Relaxed surfaces of PbLa7GaAl7O24 (R3)

Miller indices refer to the conventional cell with roughly a = 10.8 Å, c = 26.3 Å. A slab's termination, or an adsorbate's site, needn't be the most stable one. Unless it was free, the lattice is the bulk crystal's, which may come from another functional.

A (11-20) slab (28 Al, 4 Ga, 28 La, 96 O and 4 Pb atoms), relaxed in r2SCAN with the first 64 atoms held:
160
Lattice="10.7623 0 0 -0.0423 15.235 0 0 0 26.3201" pbc="T T F"
O 2.696 5.696 11.361
O 8.023 5.699 11.643
O 2.689 13.329 11.643
O 7.984 13.333 11.567
Al 2.709 0.004 11.836
La 0.02 1.923 11.805
Al 2.677 3.776 11.783
Al 8.064 3.795 11.837
La 10.736 5.706 11.788
Al 2.65 7.647 11.808
Al 8.059 7.635 11.832
La 10.709 9.509 11.774
La 5.368 9.557 11.842
Al 2.647 11.434 11.837
Al 7.993 11.457 11.83
La 0.009 13.33 11.772
La 5.354 13.294 11.85
Al 8.052 15.206 11.809
La 5.326 1.924 11.861
La 5.416 5.705 11.881
O 2.658 1.894 11.971
O 2.637 9.528 12.027
O 8.073 1.862 12.072
O 8.118 9.568 12.082
O 9.482 7.445 13.041
O 4.11 7.451 13.022
O 9.473 14.993 13.048
O 4.19 15.108 13.046
O 6.654 3.919 13.108
O 1.277 4.04 13.054
O 6.531 11.503 13.054
O 1.165 11.603 13.089
O 3.97 3.999 13.212
O 1.442 15.016 13.242
O 9.33 3.965 13.251
O 1.49 7.4 13.264
O 6.815 7.512 13.289
O 3.87 11.532 13.282
O 9.15 11.772 13.388
O 6.917 14.92 13.433
O 10.708 9.578 14.245
O 5.465 1.89 14.346
O 10.704 1.956 14.268
O 5.31 9.502 14.331
Ga 0.073 0.052 14.525
Pb 2.707 1.92 14.525
La 8.06 1.977 14.53
Al 0.004 3.817 14.515
Al 5.377 3.813 14.525
La 2.679 5.655 14.548
La 8.083 5.732 14.525
Ga -0.022 7.617 14.525
Al 5.355 7.614 14.51
La 2.672 9.527 14.525
La 8.014 9.544 14.545
Al 5.354 11.429 14.525
La 2.691 13.331 14.536
Pb 8.301 13.519 14.525
Al -0.031 11.428 14.566
Al 5.337 15.201 14.57
O 5.378 5.718 14.668
O 5.255 13.302 14.723
O 10.735 5.677 14.758
O 10.668 13.308 14.809
O 6.977 7.403 7.975
O 9.07 3.846 8.124
O 3.633 11.496 8.132
O 9.183 11.544 8.091
O 1.621 15.232 8.123
O 7.074 15.218 8.106
O 3.535 4.069 8.195
O 1.76 7.347 8.21
O 5.285 2.022 8.81
Pb 8.068 9.533 8.794
O 0.125 9.465 8.946
O 5.267 9.586 8.918
La 2.615 1.91 9.029
La 8.08 1.936 9
O 10.731 1.896 8.985
La 2.684 9.58 8.999
La 8.056 5.74 9.095
Ga 5.591 7.712 9.145
La 8.048 13.278 9.081
La 2.651 13.36 9.085
Al 0.204 0.029 9.223
Ga 5.58 0.052 9.165
Al 10.524 3.792 9.221
O 10.677 5.703 9.243
Pb 2.859 5.814 9.165
Al 5.128 11.408 9.225
Al 10.535 11.376 9.235
O 5.349 13.288 9.2
O -0.005 13.358 9.233
Al 5.126 3.797 9.26
O 5.272 5.66 9.287
Al 0.203 7.58 9.271
O 3.89 0.128 10.202
O 9.309 0.095 10.244
O 3.843 7.74 10.186
O 1.412 11.352 10.24
O 1.372 3.661 10.271
O 6.793 3.689 10.252
O 9.319 7.699 10.264
O 6.77 11.328 10.261
O 1.219 0.107 10.712
O 4.143 3.61 10.715
O 9.505 3.667 10.709
O 4.112 11.307 10.716
O 6.548 0.151 10.811
O 1.163 7.731 10.758
O 6.561 7.731 10.758
O 9.555 11.363 10.769
O 9.212 0.154 15.584
O 6.844 3.751 15.646
O 3.856 7.692 15.605
O 9.207 7.739 15.646
O 6.799 11.245 15.618
O 1.461 11.321 15.634
O 3.902 0.047 15.655
O 1.426 3.733 15.669
O 9.494 3.718 16.135
O 4.136 3.769 16.124
O 6.575 7.705 16.133
O 4.11 11.315 16.149
O 6.569 0.128 16.225
O 1.221 7.723 16.194
O 9.534 11.231 16.18
O 1.204 0.072 16.281
O 8.075 13.318 16.794
Al 7.844 11.361 17.047
Al 2.911 0.056 17.147
Al 8.237 0.104 17.094
Al 2.456 3.766 17.13
Al 7.829 3.801 17.142
Al 2.903 7.651 17.132
Al 2.447 11.384 17.14
O 2.67 5.712 17.176
La 5.367 5.719 17.248
O 8.052 5.723 17.163
Al 8.25 7.643 17.155
O 2.657 13.306 17.161
La 5.317 13.345 17.235
La -0.014 5.704 17.273
La -0.008 13.319 17.32
O 2.708 1.929 17.427
La 5.331 1.93 17.376
O 8.081 1.942 17.36
La 10.749 1.932 17.393
La -0.018 9.496 17.432
O 2.677 9.522 17.37
La 5.381 9.54 17.364
O 8.003 9.496 17.386
O 0.986 3.825 18.248
O 6.378 3.855 18.238
O 4.367 7.604 18.211
O 9.71 7.572 18.249
O 6.48 11.565 18.211
O 9.577 15.137 18.22
O 4.307 15.198 18.25
O 1.003 11.453 18.257

A (11-20) slab (28 Al, 4 Ga, 28 La, 96 O and 4 Pb atoms), relaxed in r2SCAN with the first 64 atoms held:
160
Lattice="10.7623 0 0 -0.0423 15.235 0 0 0 26.2727" pbc="T T F"
O 10.704 1.956 11.521
O 10.708 9.578 11.497
O 5.465 1.89 11.598
O 5.31 9.502 11.583
Ga 0.073 0.052 11.777
Pb 2.707 1.92 11.777
La 8.06 1.977 11.782
Al 0.004 3.817 11.768
Al 5.377 3.813 11.777
La 2.679 5.655 11.801
La 8.083 5.732 11.777
Ga -0.022 7.617 11.777
Al 5.355 7.614 11.762
La 2.672 9.527 11.777
La 8.014 9.544 11.798
Al -0.031 11.428 11.819
Al 5.354 11.429 11.777
La 2.691 13.331 11.789
Pb 8.301 13.519 11.777
Al 5.337 15.201 11.822
O 5.378 5.718 11.921
O 10.735 5.677 12.01
O 5.255 13.302 11.975
O 10.668 13.308 12.062
O 3.944 0.08 13.048
O 9.23 0.16 12.97
O 3.906 7.738 13.008
O 9.248 7.774 13.028
O 1.404 11.267 13.045
O 1.385 3.689 13.061
O 6.797 3.717 13.05
O 6.729 11.223 13.051
O 9.473 3.655 13.212
O 6.586 7.726 13.224
O 9.493 11.205 13.229
O 4.065 11.257 13.214
O 1.227 0.144 13.317
O 6.572 0.149 13.284
O 4.15 3.746 13.27
O 1.21 7.796 13.318
O 8.056 13.314 14.006
O 2.624 5.716 14.211
O 8.092 5.712 14.287
O 2.621 13.317 14.288
La 5.349 1.891 14.418
La 5.411 5.712 14.416
La 5.38 9.541 14.449
Al 8.037 11.394 14.427
La 5.334 13.323 14.432
Al 2.699 0.017 14.476
Al 8.052 0.03 14.452
La 0.008 1.939 14.486
Al 2.633 3.839 14.474
Al 8.049 3.816 14.481
La -0.006 5.677 14.494
Al 2.692 7.589 14.453
Al 8.069 7.621 14.48
La 10.686 9.542 14.505
Al 2.662 11.412 14.481
La 0.014 13.323 14.525
O 8.018 9.512 14.615
O 8.039 1.911 14.671
O 2.758 1.951 14.726
O 2.671 9.479 14.716
O 1.042 0.041 8.059
O 9.714 3.744 8.063
O 4.375 3.796 8.066
O 1.031 7.635 8.069
O 6.412 7.676 8.068
O 4.319 11.373 8.07
O 6.373 0.067 8.162
O 9.722 11.379 8.156
O 7.983 13.315 8.809
La -0.005 5.695 8.9
O 2.689 5.707 8.93
O 8.032 5.697 8.935
La 0.012 13.334 8.895
O 2.674 13.326 8.92
La 0.027 1.913 9.022
La 5.385 5.713 8.951
La -0.008 9.494 9.011
La 5.359 9.525 9.034
La 5.346 13.3 8.962
O 2.703 1.905 9.063
La 5.337 1.931 9.06
O 8.087 1.86 9.228
Al 2.913 3.839 9.17
Al 8.281 3.84 9.182
Al 2.478 7.566 9.171
Al 7.839 7.592 9.171
O 2.629 9.54 9.173
O 8.07 9.561 9.212
Al 2.877 11.457 9.175
Al 8.215 11.507 9.192
Al 2.47 15.219 9.156
Al 7.817 15.155 9.168
O 1.229 3.929 10.139
O 4.143 7.537 10.129
O 9.511 7.499 10.076
O 6.542 11.485 10.148
O 9.476 15.041 10.124
O 6.637 3.881 10.191
O 1.18 11.569 10.208
O 4.156 15.129 10.164
O 3.934 3.925 10.65
O 1.478 15.041 10.634
O 9.282 3.952 10.663
O 1.533 7.5 10.695
O 6.866 7.534 10.68
O 3.851 11.515 10.677
O 9.147 11.74 10.751
O 6.924 14.948 10.775
O 1.179 3.874 15.583
O 6.548 3.928 15.581
O 4.15 7.447 15.559
O 9.6 7.516 15.565
O 1.219 11.519 15.602
O 6.6 11.618 15.59
O 4.107 15.112 15.58
O 9.526 15.148 15.551
O 9.296 3.84 16.032
O 6.847 7.47 16.022
O 3.919 11.515 16.047
O 9.335 11.59 15.995
O 6.846 15.069 16.061
O 1.402 15.189 16.116
O 3.84 4.106 16.156
O 1.51 7.315 16.231
O 0.094 9.479 17.043
O 5.305 2.002 17.053
Al 0.2 3.892 17.068
Al 5.639 3.865 17.122
Al 10.531 7.548 17.109
Ga 5.198 7.552 17.109
O 5.235 9.532 17.145
Al 0.203 11.446 17.071
Al 5.584 11.442 17.084
Ga 5.133 15.197 17.146
Al 10.512 15.187 17.086
La 2.698 1.92 17.204
La 8.099 1.9 17.196
O 0.063 1.983 17.207
La 2.655 9.526 17.19
Pb 2.763 5.72 17.299
La 8.087 5.725 17.322
O 10.597 5.655 17.294
Pb 8.074 9.486 17.325
O -0.009 13.325 17.308
La 2.673 13.319 17.302
O 5.288 13.283 17.378
La 8.038 13.265 17.38
O 5.447 5.673 17.454
O 1.763 4.035 18.146
O 9.117 0.034 18.168
O 3.637 0.083 18.244
O 7.113 3.722 18.177
O 3.567 7.443 18.227
O 9.149 7.593 18.248
O 1.659 11.382 18.172
O 6.967 11.455 18.247

A (10-14) slab (28 Al, 4 Ga, 28 La, 96 O and 4 Pb atoms), relaxed in r2SCAN with the first 64 atoms held:
160
Lattice="10.7834 0 0 0 15.2351 0 0 0 26.2873" pbc="T T F"
Al 8.086 3.802 11.748
O 8.35 5.679 11.745
Pb 0 1.882 11.817
O 2.554 1.857 11.768
La 5.371 1.889 11.765
Al 2.742 3.739 11.793
La 10.76 5.618 11.8
O 3.163 5.659 11.817
Al 2.717 7.61 11.776
Al 8.108 7.552 11.818
O 7.844 9.442 11.802
La 0 9.49 11.803
O 2.498 9.491 11.768
La 5.387 9.558 11.79
Al 2.688 11.397 11.783
Al 8.08 11.375 11.798
O 2.882 13.292 11.831
La 5.392 13.312 11.823
O 8.273 13.279 11.763
La 10.772 13.294 11.833
Al 2.689 15.202 11.813
Al 8.085 15.215 11.804
O 7.834 1.913 11.869
Pb 5.392 5.864 12.062
O 6.528 4.114 12.906
O 9.513 0.04 13.049
O 4.141 0.116 12.993
O 4.199 7.737 12.954
O 9.553 7.697 13.033
O 1.243 11.491 13.007
O 1.313 3.958 13.086
O 6.666 11.542 13.065
O 3.94 3.546 13.248
O 6.869 7.335 13.238
O 1.503 7.409 13.235
O 3.957 11.231 13.207
O 9.346 11.216 13.201
O 6.875 15.021 13.226
O 9.291 3.704 13.265
O 1.479 15.066 13.336
La 2.664 1.879 14.436
O 5.107 5.646 14.429
O 0.194 9.457 14.441
O 5.648 9.529 14.433
O 10.586 13.257 14.397
La 8.142 1.846 14.459
O 5.672 1.915 14.459
Al 0 3.768 14.492
Al 5.35 3.765 14.487
La 2.644 5.661 14.537
La 8.145 5.668 14.532
O 10.64 5.673 14.499
Al 0.015 7.569 14.481
La 2.683 9.512 14.5
La 8.112 9.496 14.511
Al 0 11.385 14.49
Al 5.401 11.389 14.501
La 2.675 13.25 14.496
O 5.159 13.25 14.474
La 8.129 13.279 14.476
Ga 5.392 15.19 14.485
Al 10.739 15.156 14.485
O 0.179 1.845 14.576
Ga 5.392 7.624 14.559
O 1.756 7.572 8.028
O 3.727 3.742 8.119
O 9.075 3.751 8.076
O 3.751 11.369 8.1
O 9.082 11.366 8.102
O 1.755 15.177 8.063
O 7.058 15.17 8.101
O 7.049 7.578 8.2
La 8.057 1.9 9
O 0.16 1.981 9.002
La 2.76 5.697 9.021
O 5.282 5.695 9.032
La 8.089 5.669 9.041
O 10.67 5.653 9.042
La 2.691 9.535 9.004
La 8.071 9.531 9.027
La 8.095 13.332 9.045
La 2.7 1.914 9.063
O 5.475 1.873 9.091
Ga 0.226 7.569 9.122
O 0.109 9.541 9.075
La 2.72 13.33 9.055
O 5.337 13.304 9.106
O 10.677 13.266 9.073
Al 5.193 3.805 9.223
Al 10.544 3.775 9.178
Al 5.561 7.542 9.237
O 5.495 9.498 9.16
Al 5.183 11.41 9.213
Al 10.549 11.403 9.197
Ga 0.214 15.232 9.157
Al 5.614 15.204 9.205
O 6.881 3.831 10.124
O 3.952 0.027 10.193
O 9.27 0.074 10.179
O 3.896 7.712 10.152
O 9.265 7.708 10.233
O 1.454 11.49 10.207
O 6.836 11.468 10.238
O 1.504 3.973 10.271
O 4.21 3.652 10.698
O 9.55 3.704 10.662
O 1.239 7.39 10.724
O 4.169 11.332 10.689
O 9.557 11.258 10.691
O 1.241 15.028 10.724
O 6.602 15.123 10.71
O 6.483 7.314 10.803
O 6.888 3.872 15.539
O 3.829 0.059 15.607
O 9.31 0.059 15.61
O 1.448 3.822 15.631
O 3.807 7.699 15.613
O 9.32 7.66 15.614
O 1.477 11.451 15.573
O 6.87 11.561 15.64
O 9.519 11.185 15.961
O 4.106 11.252 16.046
O 4.137 3.651 16.108
O 9.532 3.697 16.093
O 6.657 7.419 16.14
O 1.219 7.518 16.136
O 1.153 14.895 16.285
O 6.689 15.022 16.252
Al 2.469 3.75 17.094
Al 7.85 3.78 17.075
Al 2.868 7.641 17.138
Al 8.297 7.558 17.108
Al 7.925 11.342 17.072
Al 2.454 11.435 17.059
Al 8.335 15.221 17.094
O 2.54 1.792 17.188
O 8.059 1.845 17.246
La 0.042 1.899 17.227
O 2.735 5.628 17.176
O 8.195 5.636 17.237
La 10.732 9.443 17.204
O 8.049 9.461 17.208
O 8.488 13.216 17.158
Al 2.923 15.143 17.153
La 5.411 1.815 17.261
La 5.313 5.687 17.314
La 10.773 5.655 17.28
O 2.424 9.56 17.343
O 2.906 13.221 17.256
La 5.362 13.187 17.279
Pb 10.667 13.399 17.383
Pb 5.445 9.503 17.496
O 6.384 3.773 18.15
O 0.844 11.704 18.119
O 1.021 3.766 18.21
O 9.761 7.597 18.194
O 4.381 15.233 18.209
O 4.245 7.51 18.263
O 6.621 11.594 18.275
O 9.789 15.169 18.251

A (01-12) slab (28 Al, 4 Ga, 28 La, 96 O and 4 Pb atoms), relaxed in r2SCAN with the first 59 atoms held:
160
Lattice="10.7623 0 0 0 10.7834 0 0 0 30.8934" pbc="T T F"
O 5.507 0.198 13.344
La 2.723 5.415 13.315
O 5.43 5.625 13.337
La 5.408 8.108 13.337
La 8.071 0.011 13.374
O 0.094 0.284 13.351
O 2.706 2.228 13.356
O 8.141 2.51 13.359
La 5.428 2.655 13.366
La 10.748 2.748 13.365
La 8.082 5.392 13.392
O 0.024 5.535 13.378
O 2.779 7.825 13.376
O 8.073 7.902 13.372
La 10.753 8.03 13.372
Pb 2.462 0 13.562
O 1.289 9.306 15.036
O 3.845 9.692 14.962
O 1.292 3.888 15.111
O 6.683 3.908 15.105
O 3.912 4.131 15.06
O 9.321 9.501 15.059
Al 5.425 0.045 15.243
O 9.349 4.156 15.172
Al 2.711 8.067 15.249
O 6.573 9.305 15.15
Ga 10.731 0 15.329
Al 2.752 2.675 15.307
Al 8.106 2.699 15.295
Al 0.047 5.376 15.274
Ga 5.424 5.392 15.277
Al 8.096 8.094 15.281
O 1.574 1.193 15.438
O 6.861 1.271 15.358
O 4.233 1.507 15.427
O 9.578 1.539 15.421
O 1.496 6.622 15.398
O 6.916 6.642 15.434
O 9.578 6.839 15.386
O 4.193 6.933 15.456
O 2.731 8.331 17.139
Pb 8.098 0 17.197
La 5.455 2.641 17.169
La 0.034 2.709 17.217
O 2.766 2.894 17.188
O 8.046 2.949 17.228
O 5.456 5.112 17.238
O 0.092 5.197 17.162
La 2.731 5.392 17.187
La 8.15 5.412 17.204
La 0.023 8.063 17.2
La 5.479 8.119 17.201
O 8.147 8.229 17.172
O 0.101 10.527 17.233
O 5.339 10.604 17.168
La 2.744 0.005 17.255
O 1.331 1.434 18.932
O 3.999 6.659 18.927
O 6.671 6.843 18.865
O 6.672 6.799 8.154
La 5.444 8.026 9.436
O 5.51 10.623 9.45
O 2.868 2.79 9.5
O 8.151 2.86 9.477
Pb 2.89 5.2 9.548
O 10.564 5.235 9.509
La 7.906 5.53 9.461
O 2.634 8.393 9.508
O 0.012 10.511 9.512
O 5.284 4.949 9.622
O 8.363 8.407 9.606
La 5.386 2.658 9.719
La 10.695 2.9 9.718
La 0.041 8.112 9.726
La 8.104 10.708 9.736
La 2.722 10.692 9.795
O 1.285 1.434 11.185
O 6.661 6.814 11.208
O 4.072 1.268 11.263
O 9.399 1.301 11.293
O 6.734 1.396 11.315
O 3.946 6.602 11.258
Al 8.097 2.718 11.441
Al 10.75 5.429 11.432
O 9.353 6.689 11.39
O 1.239 6.854 11.37
Al 0.039 0.034 11.457
Al 2.723 2.621 11.451
O 1.423 4.085 11.492
Al 5.375 5.353 11.462
Al 2.74 8.058 11.451
Al 8.119 8.09 11.478
O 4.161 9.332 11.497
O 6.857 9.503 11.541
Al 5.406 10.743 11.47
O 9.524 3.959 11.592
O 6.804 4.085 11.572
O 1.449 9.515 11.595
O 4.091 3.908 11.71
O 9.538 9.416 11.672
O 9.428 6.659 18.824
O 4.017 1.26 18.993
O 9.409 1.255 19.003
O 6.659 1.516 18.993
O 1.332 6.81 18.963
Al 5.457 0.002 19.086
Al 2.774 2.701 19.089
Al 8.169 2.696 19.115
O 9.636 3.886 19.127
Al 0.026 5.375 19.064
Al 5.451 5.437 19.133
Al 8.127 8.024 19.06
Al 2.777 8.094 19.063
Al 0.062 10.76 19.096
O 4.266 3.933 19.236
O 1.525 4.171 19.195
O 4.19 9.356 19.183
O 1.5 9.485 19.203
O 9.547 9.277 19.332
O 6.878 9.475 19.253
O 7.04 4.311 19.498
O 0.167 0.161 20.926
O 2.706 2.555 20.936
O 10.614 5.552 20.933
La 8.181 0.004 20.999
O 5.523 0.122 20.961
O 8.115 2.486 20.985
La 0.097 2.652 21.031
La 2.714 5.378 21.013
O 5.285 5.701 20.981
O 8.023 7.521 20.996
O 2.817 7.932 20.962
La 0.21 8.098 21
La 5.425 8.146 21.013
La 2.785 0.002 21.073
La 5.454 2.674 21.068
Pb 8.21 5.274 21.285
O 9.574 9.383 22.579
O 1.312 4.04 22.702
O 9.395 3.995 22.689
O 6.777 4.374 22.745
Al 8.363 8.143 22.72
O 6.892 9.18 22.725
O 4.162 9.472 22.75
Al 5.434 0.053 22.784
O 4.118 1.358 22.845
Al 8.219 2.503 22.794
Al 2.718 2.65 22.771
O 3.964 3.963 22.77
Al 0.051 5.419 22.772
O 1.399 6.703 22.802
Al 2.811 8.068 22.813
O 1.505 9.382 22.802
Ga 0.151 -0.001 22.857
O 9.526 1.308 22.933
Ga 5.16 5.331 22.852
O 6.798 1.347 22.951
O 1.484 1.357 22.973
O 9.304 6.633 23.033
O 4.195 6.862 23.107
